Relaxed structures from a DFT study of an O vacancy in a stack of amorphous HfO2 between TiN(001) electrodes with 5.2 more O per nm²

They can include metastable forms and reference structures, such as a clean host or a free molecule. Learned potentials proposed many of the starting structures, and made any amorphous part.

A periodic cell (Hf53N65O117Ti65), relaxed in r2SCAN:
300
Lattice="10.79 0 0 0 10.79 0 0.7237 -0.3621 28.615" pbc="T T T"
Ti 3.487 3.964 0.001
Ti 4.362 10.695 0.02
N 3.913 1.936 0.096
Ti 10.105 3.145 0.07
N 5.557 4.406 0.137
N 9.691 5.22 0.056
N 3.019 6.119 0.057
N 7.219 6.9 0.099
N 0.531 7.754 0.141
Ti 2.539 8.197 0.056
N 4.778 8.597 0.138
N 8.872 9.397 0.08
N 6.371 0.285 0.176
N 10.48 1.091 0.193
N 7.999 2.728 0.212
N 1.377 3.571 0.172
N 3.464 4.004 2.147
N 2.617 8.168 2.14
Ti 6.402 0.294 2.22
N 8.435 0.67 2.207
Ti 10.465 1.05 2.224
N 1.794 1.507 2.161
Ti 3.921 1.93 2.207
N 5.95 2.335 2.205
Ti 7.984 2.728 2.219
N 10.09 3.162 2.184
Ti 1.394 3.568 2.231
Ti 5.55 4.39 2.206
N 7.615 4.824 2.17
Ti 9.677 5.255 2.224
N 0.962 5.662 2.16
Ti 3.03 6.087 2.193
N 5.126 6.497 2.156
Ti 7.219 6.904 2.211
N 9.261 7.318 2.156
Ti 0.507 7.766 2.19
Ti 4.736 8.584 2.186
N 6.798 8.987 2.159
Ti 8.875 9.403 2.204
N 0.123 9.814 2.21
Ti 2.15 10.234 2.191
N 4.282 10.646 2.151
N 6.358 0.262 4.339
N 10.502 1.089 4.337
Ti 1.79 1.502 4.296
N 3.869 1.92 4.32
Ti 5.947 2.327 4.348
N 8.014 2.744 4.339
Ti 10.087 3.156 4.298
N 1.378 3.581 4.329
Ti 3.458 3.988 4.279
N 5.529 4.402 4.312
Ti 7.607 4.816 4.318
N 9.677 5.242 4.314
Ti 0.955 5.656 4.299
N 3.036 6.07 4.292
Ti 5.112 6.484 4.32
N 7.19 6.901 4.296
Ti 9.261 7.322 4.335
N 0.541 7.736 4.313
Ti 2.624 8.16 4.286
N 4.697 8.568 4.297
Ti 6.768 8.984 4.314
N 8.844 9.395 4.32
N 2.203 10.228 4.301
Ti 4.277 10.646 4.273
Ti 8.431 0.675 4.356
Ti 0.12 9.818 4.365
Ti 10.509 1.113 6.443
Ti 3.859 1.909 6.449
Ti 1.38 3.569 6.42
N 3.451 3.98 6.449
Ti 5.527 4.355 6.412
Ti 9.686 5.209 6.419
Ti 3.009 6.034 6.391
N 5.106 6.473 6.423
Ti 7.198 6.905 6.391
Ti 0.536 7.738 6.427
N 2.614 8.148 6.446
Ti 4.69 8.598 6.397
Ti 8.806 9.42 6.44
Ti 2.229 10.251 6.422
N 4.277 10.639 6.426
Ti 6.326 0.263 6.461
N 8.423 0.674 6.495
N 1.79 1.511 6.472
N 5.938 2.318 6.49
Ti 8.024 2.722 6.451
N 10.094 3.162 6.455
N 7.601 4.814 6.463
N 0.952 5.651 6.454
N 9.258 7.324 6.474
N 6.752 8.977 6.48
N 10.918 9.815 6.491
N 3.006 6.029 8.431
N 7.181 6.889 8.447
N 10.535 1.108 8.522
N 3.841 1.917 8.494
N 8.002 2.743 8.511
N 1.392 3.578 8.541
N 5.558 4.364 8.524
N 9.648 5.245 8.47
Ti 5.118 6.431 8.489
N 0.55 7.76 8.542
N 4.652 8.557 8.497
N 8.802 9.389 8.541
N 2.223 10.235 8.487
N 6.333 0.24 8.572
Ti 9.199 7.361 8.623
Ti 2.658 8.145 8.588
Ti 10.946 9.845 8.636
Ti 7.64 4.824 8.662
Ti 0.963 5.637 8.704
Ti 8.433 0.658 8.82
Ti 1.781 1.526 8.805
Ti 5.951 2.308 8.8
Ti 3.42 3.979 8.834
Ti 6.664 8.93 8.767
Ti 10.083 3.159 8.875
Ti 4.245 -0.096 8.991
O 5.023 6.165 10.35
O 0.679 5.802 10.493
O 2.654 7.979 10.497
O 0.274 9.797 10.527
O 8.65 0.781 10.57
O 5.71 2.428 10.608
O 9.998 3.428 10.588
O 3.686 3.845 10.636
O 7.627 4.895 10.582
O 9.314 7.367 10.568
O 6.356 8.519 10.596
O 4.176 0.188 10.71
O 1.899 1.472 10.711
Hf 5.737 4.441 11.246
Hf 0.646 7.844 11.25
Hf 9.629 5.242 11.564
Hf 4.352 7.608 11.589
Hf 3.777 1.97 11.894
Hf 7.901 8.376 11.915
Hf 1.024 0.192 12.063
O 7.279 10.319 12.399
Hf 8.466 1.182 12.505
O 7.371 2.758 12.614
O 5.437 6.051 12.733
O 10.864 6.602 12.704
O 9.645 8.942 12.734
O 1.564 9.105 12.664
O 8.27 6.452 12.824
O 2.975 6.796 12.889
O 10.491 1.374 12.999
O 2.401 3.389 12.986
O 4.884 3.588 12.992
O 4.513 8.981 13.026
O 2.584 0.788 13.18
O 10.025 4.213 13.193
O 4.99 1.092 13.602
Hf 3.408 5.058 13.808
O 6.979 8.234 13.788
Hf 0.671 3.229 14.053
Hf 9.687 7.449 14.128
Hf 6.082 10.063 14.058
Hf 2.794 8.607 14.262
Hf 6.299 2.668 14.371
Hf 6.586 6.27 14.445
O 7.527 0.951 14.518
O 7.305 4.419 14.697
O 1.663 4.899 14.933
O 0.749 7.78 14.998
Hf 3.321 0.907 15.204
O 4.815 5.282 15.246
O 4.374 9.843 15.313
O 1.851 10.079 15.327
O 1.715 2.082 15.576
O 8.514 6.408 15.579
O 3.156 7.132 15.614
O 9.21 8.847 15.565
O 10.123 3.151 15.731
O 10.079 0.542 15.926
O 4.764 2.356 15.883
O 6.807 9.89 16.088
Hf 8.694 4.404 16.265
O 6.171 7.28 16.253
O 7.372 2.642 16.432
Hf 1.356 6.388 16.445
Hf 10.974 9.453 16.36
Hf 8.165 0.663 16.567
O 10.507 5.314 17.049
Hf 11.156 1.911 17.085
Hf 4.516 6.405 17.11
Hf 7.874 8.172 17.074
O 3.512 0.424 17.268
Hf 5.065 9.837 17.367
O 11.181 7.819 17.58
Hf 5.655 2.741 17.692
O 4.021 8.258 17.845
O 8.964 9.834 17.847
O 0.781 -0.028 17.898
O 5.738 4.753 17.863
O 2.669 5.811 17.892
O 6.456 0.783 17.997
O 9.349 1.651 18.179
O 8.389 4.338 18.261
O 8.297 6.773 18.444
O 1.679 2.162 18.634
O 6.492 8.841 18.551
Hf 10.015 5.783 18.934
Hf 2.579 0.367 19.095
O 4.515 2.066 19.257
Hf 9.983 -0.173 19.431
O 10.667 3.89 19.407
O 4.898 6.458 19.413
O 4.545 10.264 19.519
Hf 6.874 5.485 19.602
O 6.775 2.926 19.687
Hf 8.829 2.9 19.866
Hf 2.874 6.16 19.994
O 0.838 6.563 19.987
Hf 6.233 0.684 20.101
O 2.924 4.146 20.138
Hf 5.253 8.365 20.233
O 1.095 9.982 20.183
O 8.267 0.789 20.451
O 10.525 1.55 20.584
Hf 1.284 2.987 20.592
O 8.671 5.049 20.587
O 9.555 9.037 20.63
O 7.099 7.295 20.656
O 2.998 8.057 20.762
O 2.604 1.37 20.858
Hf 4.454 3.084 21.025
Hf 0.65 8.242 21.139
O 5.647 4.7 21.36
O 6.385 9.789 21.438
O 5.394 1.442 21.807
O 8.78 3 22.02
O 11.32 4.289 22.037
O 2.861 5.972 22.116
O 9.872 7.061 22.055
Hf 8.2 8.228 22.112
O 5.144 7.44 22.153
Hf 9.511 1.169 22.418
O 3.697 10.031 22.382
O 2.988 3.043 22.546
Hf 9.445 5.021 22.641
Hf 2.662 0.886 22.873
O 8.742 10.167 22.886
O 0.656 1.358 22.999
Hf 3.384 7.911 23.03
O 1.291 8.395 23.028
O 7.705 6.253 23.134
Hf 5.837 5.664 23.177
Hf 5.578 -0.235 23.287
Hf 1.966 4.768 23.486
O 6.968 0.955 24.237
O 6.367 3.791 24.195
O 10.921 5.739 24.183
O 6.773 9.084 24.218
O 4.2 1.198 24.25
O 9.217 3.989 24.409
O 3.901 4.615 24.368
O 1.881 -0.05 24.57
O 9.448 1.306 24.552
O 2.421 6.727 24.602
O 4.956 6.856 24.554
O 9.575 8.62 24.631
O 4.236 9.235 24.578
O 1.2 3.329 24.812
Hf 11.23 7.684 24.905
Hf 4.774 2.924 25.104
Hf 8.416 10.183 25.069
Hf 7.874 2.64 25.21
Hf 11.411 1.429 25.292
Hf 5.676 8.309 25.901
Hf 10.482 4.603 25.972
Hf 3.681 5.871 26.084
Hf 3.026 9.977 26.096
O 1.274 8.884 26.383
O 6.179 2.478 26.45
O 10.234 -0.151 26.63
O 10.193 6.655 26.565
O 8.067 1.047 26.711
O 2.31 1.061 26.724
O 4.036 3.868 26.743
O 8.472 4.158 26.72
O 1.702 5.292 26.71
O 3.651 7.899 26.745
O 7.531 8.895 26.666
O 5.018 10.175 26.748
O 10.68 2.693 26.807
O 5.726 6.317 26.754
Ti 11.41 9.552 28.092
Ti 9.157 0.414 28.175
Ti 6.747 1.902 28.176
Ti 10.014 6.899 28.405
Ti 8.294 4.427 28.526
Ti 7.56 8.655 28.54
Ti 2.485 1.171 28.596
Ti 1.697 5.264 28.574
Ti 5.91 6.158 28.571
N 2.862 9.881 28.608

A periodic cell (Hf53N65O117Ti65), relaxed in HSE06:
300
Lattice="10.79 0 0 0 10.79 0 0.7237 -0.3621 28.615" pbc="T T T"
Ti 1.768 1.56 0.022
Ti 3.471 3.976 0.029
N 2.143 10.232 0.036
Ti 4.368 10.665 0.046
N 3.906 1.938 0.135
Ti 10.121 3.143 0.102
N 9.686 5.227 0.091
N 3.009 6.123 0.095
N 7.223 6.898 0.12
Ti 2.5 8.178 0.076
N 8.878 9.398 0.104
N 6.364 0.294 0.2
N 10.471 1.098 0.228
N 7.986 2.741 0.236
N 1.386 3.566 0.195
N 5.56 4.418 0.174
N 0.549 7.732 0.18
N 4.773 8.608 0.167
N 2.612 8.179 2.143
Ti 6.42 0.34 2.247
N 8.432 0.678 2.202
Ti 10.432 1.036 2.247
N 1.792 1.505 2.173
Ti 3.963 1.92 2.224
N 5.951 2.339 2.186
Ti 7.943 2.758 2.24
N 10.094 3.172 2.198
N 3.46 4.01 2.155
Ti 5.533 4.359 2.217
N 7.618 4.834 2.179
Ti 9.7 5.283 2.25
N 0.966 5.658 2.17
Ti 3.002 6.112 2.223
N 5.123 6.513 2.171
Ti 7.235 6.883 2.241
N 9.257 7.317 2.156
Ti 0.493 7.778 2.211
Ti 4.734 8.62 2.22
N 6.797 8.993 2.172
Ti 8.896 9.384 2.228
N 0.114 9.822 2.212
Ti 2.115 10.221 2.212
N 4.284 10.651 2.16
Ti 1.429 3.566 2.267
N 6.354 0.266 4.333
N 10.502 1.094 4.332
Ti 1.759 1.542 4.298
N 3.864 1.931 4.314
Ti 5.953 2.332 4.346
N 8.018 2.748 4.335
Ti 10.102 3.129 4.307
N 1.375 3.594 4.332
Ti 3.443 4.014 4.28
N 5.535 4.416 4.313
Ti 7.617 4.843 4.317
N 9.668 5.246 4.315
Ti 0.938 5.62 4.289
N 3.038 6.071 4.295
Ti 5.141 6.523 4.313
N 7.192 6.912 4.292
Ti 9.222 7.345 4.337
N 0.539 7.742 4.317
Ti 2.666 8.145 4.288
N 4.691 8.575 4.299
Ti 6.728 8.972 4.316
N 8.839 9.409 4.318
N 2.205 10.234 4.295
Ti 4.262 10.628 4.276
Ti 8.452 0.676 4.35
Ti 0.135 9.868 4.362
Ti 6.345 0.312 6.439
Ti 10.477 1.105 6.414
Ti 3.895 1.9 6.423
Ti 7.985 2.747 6.43
N 10.096 3.171 6.435
Ti 1.41 3.575 6.39
N 3.448 3.988 6.445
Ti 5.505 4.319 6.388
Ti 9.714 5.245 6.399
N 0.954 5.655 6.444
Ti 2.975 6.063 6.367
N 5.107 6.483 6.409
Ti 7.218 6.886 6.353
Ti 0.532 7.754 6.416
N 2.618 8.162 6.439
Ti 4.675 8.645 6.362
Ti 8.832 9.411 6.415
Ti 2.202 10.254 6.393
N 4.277 10.646 6.419
N 8.424 0.683 6.48
N 1.788 1.52 6.459
N 5.938 2.325 6.49
N 7.601 4.823 6.451
N 9.253 7.335 6.469
N 6.753 8.984 6.46
N 10.915 9.831 6.485
N 9.649 5.262 8.429
N 2.994 6.048 8.394
N 7.186 6.894 8.421
N 6.333 0.266 8.532
N 10.524 1.108 8.496
N 3.852 1.929 8.459
N 7.993 2.752 8.473
N 1.394 3.598 8.51
N 5.563 4.372 8.491
Ti 5.144 6.461 8.453
N 0.551 7.774 8.501
N 4.646 8.569 8.466
N 8.805 9.399 8.502
N 2.217 10.242 8.456
Ti 7.644 4.847 8.628
Ti 9.168 7.388 8.597
Ti 2.687 8.129 8.564
Ti 10.983 9.887 8.614
Ti 0.955 5.623 8.678
Ti 6.651 8.922 8.728
Ti 8.439 0.652 8.794
Ti 1.778 1.557 8.772
Ti 5.958 2.317 8.772
Ti 10.089 3.156 8.817
Ti 3.416 3.985 8.784
Ti 4.232 -0.078 8.938
O 5.009 6.186 10.304
O 0.675 5.815 10.447
O 8.626 0.778 10.532
O 10.004 3.445 10.514
O 7.62 4.899 10.535
O 9.306 7.375 10.526
O 2.655 7.98 10.46
O 0.279 9.807 10.493
O 4.179 0.203 10.645
O 5.722 2.446 10.564
O 3.685 3.851 10.582
O 6.366 8.524 10.552
O 1.909 1.487 10.671
Hf 5.719 4.461 11.186
Hf 0.636 7.853 11.206
Hf 9.638 5.233 11.529
Hf 4.348 7.61 11.57
Hf 3.782 1.983 11.851
Hf 7.892 8.357 11.892
Hf 1.049 0.2 12.027
O 7.28 10.295 12.389
Hf 8.475 1.144 12.481
O 7.399 2.72 12.618
O 1.565 9.105 12.628
O 5.441 6.049 12.693
O 10.859 6.601 12.656
O 9.633 8.921 12.706
O 8.276 6.438 12.799
O 4.9 3.584 12.945
O 2.985 6.797 12.874
O 10.495 1.34 12.96
O 2.417 3.398 12.971
O 4.508 8.976 13.011
O 2.599 0.808 13.144
O 10.061 4.192 13.14
O 4.997 1.084 13.594
Hf 3.42 5.056 13.784
O 6.975 8.216 13.769
Hf 6.086 10.049 14.05
Hf 0.696 3.247 14.051
Hf 9.697 7.44 14.101
Hf 2.789 8.592 14.238
Hf 6.312 2.647 14.344
Hf 6.599 6.254 14.423
O 7.523 0.922 14.514
O 7.306 4.402 14.706
O 1.679 4.903 14.917
O 0.757 7.772 14.967
Hf 3.333 0.9 15.183
O 4.821 5.29 15.217
O 4.382 9.841 15.303
O 1.859 10.083 15.284
O 8.53 6.386 15.547
O 1.723 2.076 15.566
O 3.157 7.136 15.611
O 9.222 8.82 15.562
O 10.15 3.181 15.737
O 10.074 0.553 15.92
O 4.781 2.341 15.876
O 6.812 9.87 16.088
O 6.195 7.249 16.242
Hf 8.699 4.405 16.274
Hf 10.989 9.463 16.324
O 7.386 2.626 16.431
Hf 1.362 6.405 16.455
Hf 8.165 0.648 16.568
Hf 11.163 1.905 17.077
O 10.507 5.343 17.084
Hf 4.522 6.399 17.094
Hf 7.878 8.159 17.074
O 3.512 0.412 17.26
Hf 5.071 9.831 17.364
O 0.48 7.878 17.543
Hf 5.666 2.727 17.685
O 4.051 8.24 17.84
O 8.969 9.825 17.84
O 0.785 -0.026 17.88
O 5.738 4.742 17.862
O 2.683 5.809 17.89
O 6.455 0.772 17.996
O 9.364 1.636 18.187
O 8.395 4.312 18.274
O 8.298 6.747 18.44
O 6.498 8.831 18.549
O 1.66 2.15 18.655
Hf 9.996 5.735 18.978
Hf 2.579 0.365 19.087
O 4.52 2.056 19.258
Hf 9.995 -0.178 19.419
O 4.894 6.44 19.427
O 10.655 3.865 19.451
O 4.547 10.248 19.512
Hf 6.861 5.462 19.603
O 6.77 2.919 19.689
Hf 8.821 2.871 19.883
Hf 2.872 6.143 19.999
O 0.835 6.564 19.969
Hf 6.224 0.671 20.103
O 2.908 4.132 20.147
Hf 5.256 8.349 20.234
O 1.1 9.967 20.163
O 8.26 0.777 20.45
O 10.518 1.522 20.606
Hf 1.279 2.961 20.629
O 8.648 5.025 20.604
O 7.091 7.284 20.649
O 9.573 9.034 20.636
O 2.991 8.041 20.773
O 2.609 1.348 20.868
Hf 4.44 3.067 21.028
Hf 0.671 8.234 21.142
O 5.632 4.68 21.383
O 6.369 9.777 21.446
O 5.393 1.433 21.806
O 8.793 2.978 22.036
O 9.879 7.045 22.047
O 11.309 4.282 22.061
O 2.841 5.97 22.132
Hf 8.218 8.217 22.074
O 5.136 7.425 22.17
Hf 9.504 1.143 22.443
O 3.698 10.025 22.419
O 2.947 3.036 22.534
Hf 9.44 5.003 22.664
Hf 2.655 0.881 22.896
O 8.715 10.145 22.904
O 0.648 1.336 23.017
O 1.292 8.389 23.043
O 7.705 6.255 23.126
Hf 3.38 7.903 23.054
Hf 5.839 5.667 23.189
Hf 5.576 -0.228 23.306
Hf 1.957 4.762 23.502
O 4.21 1.222 24.244
O 6.366 3.799 24.242
O 10.91 5.737 24.21
O 6.97 0.969 24.261
O 6.742 9.114 24.282
O 9.211 3.979 24.438
O 3.881 4.59 24.398
O 1.893 -0.022 24.613
O 9.449 1.281 24.583
O 2.417 6.718 24.627
O 4.959 6.838 24.586
O 4.211 9.225 24.62
O 9.591 8.644 24.683
O 1.182 3.327 24.836
Hf 11.231 7.684 24.936
Hf 4.789 2.924 25.144
Hf 8.395 10.175 25.104
Hf 11.406 1.433 25.331
Hf 7.878 2.63 25.252
Hf 5.657 8.307 25.939
Hf 10.483 4.602 26
Hf 3.677 5.861 26.113
Hf 3.01 9.967 26.145
O 1.257 8.894 26.417
O 6.188 2.473 26.497
O 10.2 6.655 26.606
O 10.235 -0.145 26.701
O 1.701 5.278 26.75
O 7.516 8.888 26.708
O 2.297 1.047 26.779
O 8.068 1.042 26.752
O 10.685 2.699 26.846
O 4.05 3.872 26.782
O 8.482 4.167 26.759
O 5.708 6.327 26.804
O 3.631 7.887 26.786
O 5 10.17 26.789
Ti 11.35 9.616 28.097
Ti 9.132 0.43 28.242
Ti 6.752 1.887 28.215
Ti 9.995 6.89 28.431
Ti 8.296 4.427 28.552
Ti 1.689 5.233 28.606
Ti 5.927 6.194 28.611
Ti 7.552 8.665 28.569

A periodic cell (Hf53N65O117Ti65), relaxed in HSE06:
300
Lattice="10.79 0 0 0 10.79 0 0.7237 -0.3621 28.615" pbc="T T T"
Ti 1.766 1.563 0.021
Ti 3.463 3.979 0.028
N 2.139 10.233 0.032
Ti 4.366 10.667 0.044
N 3.902 1.94 0.131
Ti 10.118 3.145 0.099
N 9.681 5.228 0.087
N 3.005 6.126 0.091
N 7.217 6.899 0.118
Ti 2.495 8.18 0.073
N 8.873 9.398 0.102
N 6.362 0.296 0.197
N 10.466 1.098 0.223
N 7.982 2.743 0.232
N 1.381 3.568 0.19
N 5.556 4.422 0.171
N 0.545 7.736 0.176
N 4.769 8.609 0.163
N 2.608 8.18 2.139
Ti 6.417 0.342 2.244
N 8.427 0.679 2.198
Ti 10.426 1.036 2.242
N 1.787 1.507 2.169
Ti 3.96 1.922 2.222
N 5.946 2.341 2.18
Ti 7.938 2.761 2.236
N 10.089 3.173 2.194
N 3.456 4.012 2.151
Ti 5.532 4.362 2.213
N 7.613 4.836 2.175
Ti 9.692 5.284 2.246
N 0.962 5.66 2.167
Ti 3.002 6.115 2.22
N 5.118 6.515 2.167
Ti 7.226 6.884 2.238
N 9.253 7.318 2.154
Ti 0.492 7.783 2.209
Ti 4.725 8.622 2.216
N 6.792 8.995 2.171
Ti 8.895 9.386 2.226
N 0.109 9.824 2.207
Ti 2.107 10.223 2.208
N 4.28 10.653 2.156
Ti 1.422 3.566 2.264
N 6.349 0.269 4.33
Ti 8.442 0.678 4.346
N 10.496 1.097 4.328
Ti 1.759 1.548 4.293
N 3.86 1.933 4.311
Ti 5.945 2.333 4.341
N 8.014 2.75 4.332
Ti 10.103 3.134 4.303
N 1.37 3.596 4.33
Ti 3.432 4.016 4.276
N 5.53 4.419 4.31
Ti 7.618 4.845 4.312
N 9.663 5.248 4.313
Ti 0.93 5.62 4.286
N 3.033 6.074 4.291
Ti 5.14 6.526 4.31
N 7.188 6.914 4.289
Ti 9.216 7.346 4.333
N 0.533 7.743 4.315
Ti 2.66 8.148 4.283
N 4.687 8.577 4.295
Ti 6.725 8.976 4.314
N 8.834 9.412 4.316
N 2.201 10.237 4.291
Ti 4.262 10.63 4.272
Ti 0.127 9.867 4.359
Ti 6.343 0.316 6.436
Ti 10.47 1.106 6.412
Ti 3.892 1.904 6.418
Ti 7.979 2.751 6.427
N 10.091 3.175 6.431
Ti 1.405 3.576 6.386
N 3.444 3.991 6.441
Ti 5.503 4.322 6.385
N 7.597 4.827 6.448
Ti 9.706 5.247 6.397
N 0.949 5.658 6.439
Ti 2.974 6.067 6.363
N 5.103 6.486 6.406
Ti 7.208 6.888 6.35
Ti 0.532 7.76 6.412
N 2.614 8.166 6.435
Ti 4.665 8.648 6.359
Ti 8.831 9.414 6.412
Ti 2.193 10.256 6.389
N 4.272 10.649 6.414
N 8.419 0.685 6.478
N 1.783 1.523 6.454
N 5.934 2.327 6.485
N 9.248 7.338 6.466
N 6.748 8.986 6.457
N 10.91 9.834 6.483
N 9.644 5.266 8.426
N 2.99 6.051 8.389
Ti 5.141 6.463 8.449
N 7.182 6.897 8.419
N 6.329 0.27 8.531
N 10.519 1.112 8.493
N 3.847 1.933 8.456
N 7.988 2.756 8.47
N 1.388 3.601 8.506
N 5.559 4.374 8.484
N 0.547 7.778 8.498
N 4.641 8.572 8.464
N 8.8 9.402 8.5
N 2.212 10.246 8.453
Ti 7.64 4.851 8.629
Ti 9.163 7.392 8.596
Ti 2.683 8.134 8.561
Ti 10.978 9.891 8.611
Ti 0.951 5.626 8.672
Ti 6.647 8.925 8.724
Ti 8.432 0.655 8.793
Ti 1.773 1.561 8.77
Ti 5.952 2.323 8.773
Ti 10.086 3.159 8.813
Ti 3.411 3.987 8.781
Ti 4.227 -0.071 8.939
O 5.002 6.183 10.297
O 0.673 5.819 10.442
O 8.62 0.781 10.53
O 9.998 3.449 10.509
O 7.615 4.904 10.534
O 9.304 7.379 10.524
O 2.655 7.99 10.453
O 0.276 9.809 10.49
O 4.17 0.216 10.642
O 5.719 2.454 10.561
O 3.68 3.851 10.578
O 6.361 8.524 10.553
O 1.898 1.495 10.668
Hf 5.712 4.468 11.192
Hf 0.639 7.854 11.201
Hf 9.636 5.238 11.526
Hf 4.357 7.62 11.556
Hf 3.771 2.001 11.857
Hf 7.892 8.367 11.892
Hf 1.039 0.206 12.022
O 7.277 10.305 12.386
Hf 8.464 1.158 12.481
O 7.382 2.731 12.614
O 1.568 9.113 12.623
O 5.455 6.072 12.685
O 10.86 6.606 12.653
O 9.634 8.93 12.705
O 8.28 6.446 12.799
O 2.983 6.803 12.85
O 4.891 3.602 12.947
O 10.485 1.346 12.958
O 2.413 3.425 12.977
O 4.509 8.982 13.003
O 2.582 0.83 13.143
O 10.057 4.192 13.131
O 4.986 1.096 13.59
Hf 3.396 5.089 13.814
O 6.981 8.228 13.769
Hf 0.69 3.245 14.046
Hf 6.082 10.058 14.046
Hf 9.702 7.448 14.098
Hf 2.79 8.591 14.224
Hf 6.298 2.667 14.345
Hf 6.613 6.255 14.409
O 7.511 0.935 14.514
O 7.329 4.405 14.697
O 1.65 4.902 14.927
O 0.761 7.777 14.965
Hf 3.328 0.902 15.179
O 4.851 5.261 15.211
O 4.377 9.845 15.29
O 1.861 10.082 15.274
O 8.542 6.393 15.548
O 3.162 7.07 15.544
O 1.716 2.076 15.565
O 9.224 8.825 15.563
O 10.146 3.192 15.74
O 10.066 0.561 15.92
O 4.774 2.341 15.878
O 6.808 9.872 16.086
O 6.203 7.241 16.23
Hf 8.698 4.414 16.278
Hf 10.992 9.474 16.316
O 7.378 2.637 16.434
Hf 1.355 6.41 16.461
Hf 8.156 0.655 16.567
Hf 11.157 1.915 17.078
O 10.505 5.355 17.1
Hf 4.526 6.39 17.068
Hf 7.875 8.161 17.069
O 3.506 0.411 17.255
Hf 5.06 9.822 17.356
O 0.5 7.899 17.538
Hf 5.661 2.726 17.685
O 4.019 8.234 17.753
O 8.957 9.828 17.844
O 0.78 -0.016 17.876
O 5.729 4.743 17.873
O 2.688 5.81 17.88
O 6.454 0.775 17.996
O 9.356 1.64 18.186
O 8.385 4.315 18.281
O 8.295 6.752 18.442
O 6.476 8.816 18.541
O 1.657 2.158 18.654
Hf 9.989 5.733 18.996
Hf 2.577 0.372 19.081
O 4.51 2.049 19.255
Hf 9.993 -0.176 19.416
O 4.893 6.466 19.419
O 10.646 3.863 19.455
O 4.54 10.236 19.502
Hf 6.856 5.476 19.602
O 6.755 2.911 19.697
Hf 8.811 2.87 19.883
Hf 2.878 6.146 19.989
O 0.839 6.565 19.958
Hf 6.217 0.675 20.1
O 2.907 4.136 20.142
O 1.104 9.968 20.153
Hf 5.264 8.357 20.259
O 8.254 0.779 20.446
O 10.514 1.521 20.603
Hf 1.278 2.961 20.629
O 8.637 5.026 20.608
O 9.582 9.04 20.643
O 7.097 7.296 20.66
O 2.988 8.044 20.768
O 2.604 1.349 20.866
Hf 4.441 3.072 21.023
Hf 0.683 8.237 21.134
O 5.627 4.691 21.379
O 6.365 9.788 21.448
O 5.383 1.436 21.804
O 8.79 2.978 22.036
O 9.886 7.038 22.037
O 11.307 4.284 22.059
O 2.834 5.974 22.127
Hf 8.235 8.216 22.089
O 5.133 7.426 22.174
Hf 9.505 1.145 22.441
O 3.697 10.025 22.416
O 2.946 3.042 22.527
Hf 9.438 5 22.666
Hf 2.656 0.884 22.893
O 8.713 10.15 22.904
O 0.649 1.342 23.01
O 1.29 8.393 23.04
O 7.707 6.254 23.13
Hf 3.376 7.904 23.057
Hf 5.839 5.665 23.194
Hf 5.573 -0.226 23.308
Hf 1.956 4.765 23.498
O 4.21 1.226 24.242
O 6.366 3.802 24.24
O 10.907 5.738 24.209
O 6.97 0.97 24.26
O 6.74 9.116 24.281
O 9.213 3.977 24.438
O 3.882 4.594 24.393
O 1.893 -0.019 24.608
O 9.45 1.281 24.581
O 2.412 6.719 24.624
O 4.955 6.841 24.584
O 4.209 9.228 24.618
O 9.575 8.629 24.66
O 1.185 3.328 24.832
Hf 11.223 7.685 24.934
Hf 4.788 2.927 25.143
Hf 8.395 10.175 25.102
Hf 11.407 1.439 25.328
Hf 7.879 2.63 25.253
Hf 5.654 8.31 25.94
Hf 10.481 4.605 26
Hf 3.673 5.863 26.113
Hf 3.005 9.969 26.144
O 1.251 8.896 26.41
O 6.186 2.476 26.495
O 10.196 6.659 26.604
O 10.225 -0.152 26.695
O 8.065 1.043 26.748
O 1.698 5.28 26.747
O 7.514 8.89 26.706
O 2.292 1.049 26.776
O 10.682 2.7 26.842
O 4.046 3.874 26.779
O 8.479 4.169 26.756
O 5.704 6.327 26.801
O 3.627 7.89 26.782
O 4.996 10.173 26.786
Ti 11.343 9.617 28.093
Ti 9.124 0.43 28.239
Ti 6.746 1.89 28.216
Ti 9.994 6.892 28.43
Ti 8.294 4.429 28.549
Ti 1.684 5.234 28.605
Ti 5.923 6.195 28.608
Ti 7.549 8.666 28.568
